Relaxed surfaces of PrZnAsO (P4/nmm)

Miller indices refer to the conventional cell with roughly a = 4.1 Å, c = 9.1 Å. A slab's termination, or an adsorbate's site, needn't be the most stable one. Unless it was free, the lattice is the bulk crystal's, which may come from another functional.

A (102) slab (8 As, 8 O, 8 Pr and 8 Zn atoms), relaxed in r2SCAN:
32
Lattice="4.0653 0 0 0 12.1986 0 0 0 26.1672" pbc="T T F"
O 3.049 11.494 7.841
Zn 3.049 5.395 8.093
As 3.049 2.895 8.195
Pr 1.016 0.186 8.595
As 1.016 6.631 8.635
Pr 3.049 9.285 8.622
Zn 1.016 3.962 9.245
O 1.016 10.173 9.347
Zn 3.049 2.726 10.735
O 3.049 8.848 10.872
As 3.049 0.217 11.287
Pr 3.049 6.564 11.521
Pr 1.016 9.736 11.713
As 1.016 3.887 11.837
Zn 1.016 1.401 12.33
O 1.016 7.463 12.333
O 3.049 6.096 13.834
Zn 3.049 12.158 13.837
As 3.049 9.671 14.33
Pr 3.049 3.823 14.454
Pr 1.016 6.994 14.646
As 1.016 1.143 14.88
O 1.016 4.711 15.295
Zn 1.016 10.833 15.432
O 3.049 3.386 16.821
Zn 3.049 9.596 16.922
Pr 1.016 4.274 17.546
As 3.049 6.928 17.532
Pr 3.049 1.174 17.572
As 1.016 10.663 17.972
Zn 1.016 8.163 18.074
O 1.016 2.065 18.326

A (203) slab (14 As, 14 O, 14 Pr and 14 Zn atoms), relaxed in r2SCAN:
56
Lattice="4.0653 0 0 0 21.8982 0 0 0 27.417" pbc="T T F"
As 3.049 0.702 7.732
O 3.049 18.954 7.822
Pr 1.016 19.959 8.421
Zn 1.016 1.598 8.62
Pr 3.049 16.915 8.938
Zn 3.049 13.019 8.963
As 1.016 14.318 9.311
As 3.049 10.56 9.429
O 1.016 17.909 9.534
O 3.049 6.997 9.568
Pr 1.016 7.977 10.195
Zn 3.049 0.901 10.256
Zn 1.016 11.786 10.304
Pr 3.049 4.914 10.609
As 1.016 2.312 11.102
O 1.016 5.871 11.226
O 3.049 16.833 11.234
As 3.049 20.42 11.178
Pr 1.016 17.834 11.93
Zn 3.049 10.764 11.966
Zn 1.016 21.751 11.994
Pr 3.049 14.669 12.195
O 3.049 4.762 12.913
As 3.049 8.337 12.871
As 1.016 12.075 12.867
O 1.016 15.673 12.869
Pr 1.016 5.756 13.625
Zn 1.016 9.69 13.71
Zn 3.049 20.522 13.707
Pr 3.049 2.558 13.792
O 1.016 3.551 14.504
O 3.049 14.539 14.548
As 3.049 18.137 14.55
As 1.016 21.875 14.546
Pr 1.016 15.543 15.222
Zn 3.049 8.461 15.423
Pr 3.049 12.378 15.487
Zn 1.016 19.448 15.451
O 3.049 2.443 16.191
As 1.016 9.792 16.239
O 1.016 13.379 16.183
As 3.049 6.002 16.315
Pr 1.016 3.4 16.808
Zn 3.049 18.426 17.113
Pr 3.049 0.336 17.222
Zn 1.016 7.412 17.161
O 1.016 1.317 17.849
O 3.049 12.303 17.883
As 1.016 19.651 17.988
As 3.049 15.894 18.106
Pr 1.016 13.297 18.479
Zn 1.016 17.193 18.454
Zn 3.049 6.715 18.797
Pr 3.049 10.253 18.996
O 1.016 11.258 19.595
As 1.016 7.612 19.685

A (203) slab (14 As, 14 O, 14 Pr and 14 Zn atoms), relaxed in r2SCAN:
56
Lattice="4.0653 0 0 0 21.8982 0 0 0 27.3776" pbc="T T F"
Pr 3.049 6.845 8.031
Zn 3.049 3.042 8.052
As 1.016 4.348 8.42
O 1.016 7.824 8.389
As 3.049 0.624 8.525
O 3.049 18.944 8.706
Pr 1.016 19.936 9.317
Zn 1.016 1.839 9.427
Zn 3.049 13.041 9.806
Pr 3.049 16.882 9.83
O 3.049 6.961 10.234
As 1.016 14.325 10.204
As 3.049 10.626 10.284
O 1.016 17.888 10.413
Pr 1.016 8.05 10.806
Zn 3.049 0.895 11.074
Zn 1.016 11.799 11.233
Pr 3.049 4.832 11.3
O 1.016 5.883 11.901
As 1.016 2.221 11.974
As 3.049 20.409 11.981
O 3.049 16.794 12.123
Pr 1.016 17.799 12.799
Zn 1.016 21.734 12.844
Zn 3.049 10.778 12.853
Pr 3.049 14.606 13.111
O 3.049 4.749 13.621
As 3.049 8.335 13.568
As 1.016 12.06 13.81
O 1.016 15.646 13.757
Pr 1.016 5.789 14.266
Zn 1.016 9.617 14.525
Zn 3.049 20.559 14.534
Pr 3.049 2.595 14.579
O 1.016 3.601 15.255
As 3.049 18.174 15.404
As 1.016 21.884 15.397
O 3.049 14.511 15.477
Zn 3.049 8.596 16.145
Pr 1.016 15.562 16.077
Zn 1.016 19.5 16.304
Pr 3.049 12.345 16.572
O 3.049 2.507 16.965
As 1.016 9.769 17.094
O 1.016 13.434 17.143
As 3.049 6.07 17.174
Pr 1.016 3.513 17.548
Zn 1.016 7.354 17.571
Zn 3.049 18.555 17.951
Pr 3.049 0.459 18.06
O 1.016 1.451 18.671
As 1.016 19.771 18.852
O 3.049 12.571 18.989
As 3.049 16.047 18.958
Pr 1.016 13.55 19.346
Zn 1.016 17.353 19.326

A (101) slab (6 As, 6 O, 6 Pr and 6 Zn atoms), relaxed in r2SCAN:
24
Lattice="4.0653 0 0 0 9.9612 0 0 0 26.1043" pbc="T T F"
As 3.049 1.401 7.77
Zn 1.016 2.454 8.472
O 3.049 7.818 8.456
Pr 1.016 8.903 8.879
Pr 3.049 5.986 9.869
Zn 3.049 2.004 10.222
O 1.016 7.046 10.308
As 1.016 3.544 10.798
As 3.049 9.774 11.545
Zn 1.016 1.29 12.088
O 3.049 6.27 12.165
Pr 1.016 7.368 12.686
Pr 3.049 4.259 13.419
O 1.016 5.357 13.939
Zn 3.049 0.376 14.017
As 1.016 1.853 14.559
As 3.049 8.083 15.306
O 3.049 4.581 15.796
Zn 1.016 9.623 15.883
Pr 1.016 5.641 16.235
Pr 3.049 2.724 17.225
O 1.016 3.809 17.648
Zn 3.049 9.173 17.632
As 1.016 0.264 18.334

A (201) slab (12 As, 12 O, 12 Pr and 12 Zn atoms), relaxed in r2SCAN:
48
Lattice="4.0653 0 0 0 18.6365 0 0 0 28.1389" pbc="T T F"
As 3.049 2.231 7.797
Zn 1.016 3.366 8.364
Pr 3.049 6.732 9.026
O 1.016 7.769 9.018
O 3.049 17.485 9.16
Pr 1.016 18.615 9.378
As 3.049 11.097 9.684
Zn 3.049 3.125 10.159
Zn 1.016 12.244 10.215
As 1.016 4.753 10.496
Pr 3.049 15.95 10.915
O 3.049 7.663 11.059
Pr 1.016 8.857 11.144
O 1.016 17.076 11.127
As 3.049 1.286 11.865
Zn 3.049 12.132 11.991
Zn 1.016 2.836 12.16
As 1.016 13.758 12.287
Pr 3.049 6.11 12.882
O 1.016 7.328 13.039
O 3.049 16.679 13.103
Pr 1.016 17.865 13.403
As 3.049 10.256 13.716
Zn 1.016 11.782 13.97
Zn 3.049 2.42 14.169
As 1.016 3.947 14.423
Pr 3.049 14.975 14.736
O 1.016 16.161 15.035
O 3.049 6.874 15.1
Pr 1.016 8.093 15.257
As 3.049 0.444 15.852
Zn 3.049 11.366 15.979
Zn 1.016 2.071 16.148
As 1.016 12.916 16.273
Pr 3.049 5.346 16.995
O 3.049 15.763 17.012
O 1.016 6.539 17.08
Pr 1.016 16.889 17.224
As 3.049 9.45 17.643
Zn 3.049 1.958 17.924
Zn 1.016 11.077 17.98
As 1.016 3.106 18.455
Pr 3.049 14.224 18.76
O 1.016 15.354 18.978
O 3.049 6.433 19.121
Pr 1.016 7.47 19.113
Zn 3.049 10.837 19.775
As 1.016 11.971 20.342

A (100) slab (6 As, 6 O, 6 Pr and 6 Zn atoms), relaxed in r2SCAN:
24
Lattice="4.0653 0 0 0 9.0939 0 0 0 25.7232" pbc="T T F"
As 1.016 3.037 7.704
O 3.049 8.67 7.772
Pr 1.016 7.65 8.007
Zn 3.049 4.252 8.071
Pr 3.049 1.093 9.619
O 1.016 9.021 9.779
Zn 1.016 4.364 9.86
As 3.049 6.043 9.867
O 3.049 0.017 11.791
As 1.016 2.937 11.909
Zn 3.049 4.487 11.885
Pr 1.016 7.886 11.9
Pr 3.049 1.208 13.823
Zn 1.016 4.607 13.838
As 3.049 6.156 13.814
O 1.016 9.076 13.932
O 3.049 0.073 15.944
As 1.016 3.051 15.857
Zn 3.049 4.73 15.863
Pr 1.016 8.001 16.104
Pr 3.049 1.443 17.716
Zn 1.016 4.842 17.652
O 1.016 0.424 17.952
As 3.049 6.057 18.02
